Relaxed structures: F-43m GaSb(110) on Im-3 IrAs3(110)

2 cells of GaSb(110) on 1 of IrAs3(110), with [1-1-2] along [1-1-1]; the film is strained by −1.7% and −1.7% in the plane and +1.2% along its normal. The learned potential PET-MAD placed the film on the substrate, for up to three pairs of terminations. DFT then relaxed up to 6 Å on each side of the interface, with the rest of the substrate held and the rest of the film rigid, and the same atoms of each slab alone.

The interface (48 As, 22 Ga, 16 Ir and 22 Sb atoms), relaxed in r2SCAN+rVV10:
108
Lattice="7.3547 0 0 -2.4516 6.9341 0 0 0 60.48" pbc="T T F"
Ir 3.688 0.1 6.775
As 2.456 2.018 7.287
As 4.208 3.751 7.354
As 0.09 5.174 7.607
As 6.2 2.348 8.604
As 4.979 0.222 8.671
As -1.398 6.207 9.349
Ir 1.21 1.759 9.417
Ir 3.728 5.164 9.442
As 1.498 4.181 9.492
As 3.383 1.268 10.401
As 4.817 3.272 10.452
As 0.047 5.165 11.223
As 0.03 1.555 11.573
As 3.457 6.378 11.583
Ir 3.677 0 12.462
Ir -1.226 3.467 12.462
As 1.458 0.552 13.334
As 4.869 5.375 13.334
As 4.869 1.758 13.679
As 0.035 3.666 14.55
As 1.458 5.679 14.55
As 3.445 2.765 15.422
As 6.362 0.702 15.507
Ir 1.226 1.734 15.465
Ir 3.677 5.2 15.465
As -1.458 4.722 16.379
As -0.035 6.735 16.379
As 4.938 1.709 17.251
As 0.993 2.915 17.595
As 2.486 5.026 17.595
Ir 3.677 0 18.467
Ir -1.226 3.467 18.467
As 2.417 1.908 19.339
As 3.91 4.019 19.339
As -0.035 5.225 19.684
As 4.938 0.199 20.555
As 6.362 2.212 20.555
As -1.458 6.232 21.427
Ir 1.226 1.734 21.47
As 1.458 4.169 21.512
Ir 3.677 5.2 21.47
As 3.445 1.255 22.384
As 4.869 3.268 22.384
As 0.035 5.176 23.256
As 0.035 1.559 23.6
As 3.445 6.382 23.6
Ir 3.677 0 24.472
Ir -1.226 3.467 24.472
As 1.452 0.541 25.347
As 4.85 5.371 25.356
As 4.865 1.758 25.698
As 0.077 3.63 26.527
As 1.454 5.667 26.558
As 3.439 2.775 27.437
As 6.352 0.715 27.543
Ir 1.241 1.703 27.472
Ir 3.65 5.207 27.501
As -1.424 4.725 28.252
As 0.011 6.722 28.358
As 4.923 1.764 29.246
As 1.081 2.759 29.697
As 2.489 4.934 29.765
Ir -1.093 3.591 30.313
Ga 0.292 5.561 30.982
Sb 4.444 5.071 31.508
Sb 2.173 1.247 31.645
Ga 4.529 2.373 31.809
Sb 0.879 4.862 33.643
Sb 5.881 1.288 33.821
Ga 0.969 2.231 33.804
Ga 3.363 5.576 33.908
Ga -0.179 5.642 35.936
Sb 2.188 1.333 35.956
Ga 4.665 2.17 35.98
Sb 4.701 4.783 36
Sb 5.883 1.32 38.146
Ga 1.002 2.172 38.147
Sb 0.98 4.787 38.146
Ga 3.454 5.639 38.147
Sb 2.205 1.32 40.332
Ga 4.679 2.172 40.332
Sb 4.657 4.787 40.332
Ga -0.224 5.639 40.332
Sb 5.883 1.32 42.517
Ga 1.002 2.172 42.517
Sb 0.98 4.787 42.517
Ga 3.454 5.639 42.517
Sb 2.205 1.32 44.703
Ga 4.679 2.172 44.703
Sb 4.657 4.787 44.703
Ga -0.224 5.639 44.703
Sb 5.883 1.32 46.888
Ga 1.002 2.172 46.889
Sb 0.98 4.787 46.888
Ga 3.454 5.639 46.889
Sb 2.186 1.336 49.095
Ga 4.667 2.183 49.053
Sb 4.638 4.803 49.095
Ga -0.236 5.649 49.053
Sb 5.89 1.315 51.216
Sb 0.987 4.782 51.216
Ga 1.026 2.156 51.356
Ga 3.478 5.623 51.356
Ga 4.291 2.438 52.939
Ga -0.612 5.905 52.939
Sb 2.014 1.449 53.732
Sb 4.466 4.916 53.732

The strained slab of F-43m GaSb(110) alone (22 Ga and 22 Sb atoms), relaxed in r2SCAN+rVV10:
44
Lattice="7.3547 0 0 -2.4516 6.9341 0 0 0 35.84" pbc="T T F"
Sb 1.924 1.35 6.719
Sb 4.376 4.817 6.72
Ga 4.214 2.331 7.49
Ga -0.689 5.798 7.491
Ga 0.941 2.048 9.095
Ga 3.392 5.516 9.095
Sb 5.808 1.207 9.227
Sb 0.904 4.674 9.227
Sb 2.094 1.231 11.341
Sb 4.546 4.698 11.341
Ga 4.577 2.075 11.392
Ga -0.327 5.543 11.392
Sb 5.791 1.216 13.55
Ga 0.911 2.068 13.55
Sb 0.888 4.683 13.55
Ga 3.362 5.535 13.55
Sb 2.114 1.216 15.735
Ga 4.588 2.068 15.736
Sb 4.565 4.683 15.735
Ga -0.315 5.535 15.736
Sb 5.791 1.216 17.921
Ga 0.911 2.068 17.921
Sb 0.888 4.683 17.921
Ga 3.362 5.535 17.921
Sb 2.114 1.216 20.106
Ga 4.588 2.068 20.107
Sb 4.565 4.683 20.106
Ga -0.315 5.535 20.107
Sb 5.791 1.216 22.292
Ga 0.911 2.068 22.292
Sb 0.888 4.683 22.292
Ga 3.362 5.535 22.292
Sb 2.095 1.231 24.499
Ga 4.575 2.078 24.456
Sb 4.546 4.698 24.499
Ga -0.328 5.545 24.456
Sb 5.798 1.211 26.619
Sb 0.895 4.678 26.619
Ga 0.934 2.052 26.76
Ga 3.386 5.519 26.76
Ga 4.199 2.334 28.343
Ga -0.704 5.801 28.343
Sb 1.923 1.345 29.135
Sb 4.375 4.811 29.135

The interface (48 As, 22 Ga, 16 Ir and 22 Sb atoms), relaxed in r2SCAN+rVV10:
108
Lattice="7.3547 0 0 -2.4516 6.9341 0 0 0 60.48" pbc="T T F"
As 1.724 3.835 6.824
Ir 3.681 5.108 6.759
As 3.158 1.511 7.54
As 4.76 3.237 7.583
As 0.355 4.961 8.421
As 0.091 1.532 8.521
As 3.431 6.472 8.652
Ir 3.649 0.026 9.517
Ir -1.178 3.45 9.532
As 1.409 0.552 10.354
As 4.884 5.376 10.375
As 4.877 1.761 10.729
As 0.047 3.671 11.615
As 1.456 5.69 11.604
As 6.362 0.702 12.544
Ir 1.226 1.734 12.502
As 3.445 2.765 12.459
Ir 3.677 5.2 12.502
As -1.458 4.722 13.416
As -0.035 6.735 13.416
As 4.938 1.709 14.288
As 0.993 2.915 14.632
As 2.486 5.026 14.632
Ir 3.677 0 15.504
Ir -1.226 3.467 15.504
As 2.417 1.908 16.376
As 3.91 4.019 16.376
As -0.035 5.225 16.721
As 4.938 0.199 17.592
As 6.362 2.212 17.592
Ir 1.226 1.734 18.507
As 1.458 4.169 18.549
Ir 3.677 5.2 18.507
As -1.458 6.232 18.464
As 3.445 1.255 19.421
As 4.869 3.268 19.421
As 0.035 5.176 20.293
As 0.035 1.559 20.637
As 3.445 6.382 20.637
Ir 3.677 0 21.509
Ir -1.226 3.467 21.509
As 1.458 0.552 22.381
As 4.869 5.375 22.381
As 4.869 1.758 22.726
As 0.035 3.666 23.597
As 1.458 5.679 23.597
Ir 1.226 1.734 24.512
As 3.445 2.765 24.469
Ir 3.677 5.2 24.512
As 6.362 0.702 24.554
As -1.451 4.725 25.411
As -0.028 6.739 25.431
As 4.936 1.707 26.305
As 0.992 2.906 26.646
As 2.493 4.995 26.656
Ir -1.22 3.494 27.495
Ir 1.223 6.919 27.543
As 2.381 1.89 28.395
As 3.907 3.946 28.355
As -0.19 5.327 28.695
As 5.012 0.252 29.616
As 6.27 2.412 29.732
As 5.046 6.279 29.888
Ir 1.145 1.636 30.434
Sb 1.979 3.96 31.23
Ga 4.774 3.984 31.179
Ga 3.272 0.868 31.37
Sb 0.509 0.174 32.467
Sb 5.938 3.769 33.692
Ga 1.134 4.474 33.711
Sb 3.646 0.17 33.915
Ga 6.015 1.183 34.067
Ga 2.388 1.126 36.032
Sb 2.33 3.731 35.966
Ga 4.833 4.549 35.972
Sb -0.063 0.236 36.119
Sb 3.58 0.26 38.201
Ga 6.054 1.112 38.201
Sb 6.032 3.727 38.201
Ga 1.151 4.579 38.201
Sb 7.258 0.26 40.386
Ga 2.377 1.112 40.387
Sb 2.354 3.727 40.386
Ga 4.829 4.579 40.387
Sb 3.58 0.26 42.572
Ga 6.054 1.112 42.572
Sb 6.032 3.727 42.572
Ga 1.151 4.579 42.572
Sb 7.258 0.26 44.757
Ga 2.377 1.112 44.758
Sb 2.354 3.727 44.757
Ga 4.829 4.579 44.758
Sb 3.58 0.26 46.943
Ga 6.054 1.112 46.943
Sb 6.032 3.727 46.943
Ga 1.151 4.579 46.943
Sb 7.239 0.276 49.15
Ga 2.364 1.122 49.107
Sb 2.336 3.743 49.15
Ga 4.816 4.589 49.107
Sb 3.588 0.255 51.27
Sb -1.315 3.722 51.27
Ga 6.078 1.096 51.411
Ga 1.175 4.563 51.411
Ga 1.989 1.378 52.994
Ga 4.44 4.845 52.994
Sb 7.067 0.389 53.786
Sb 2.164 3.856 53.786
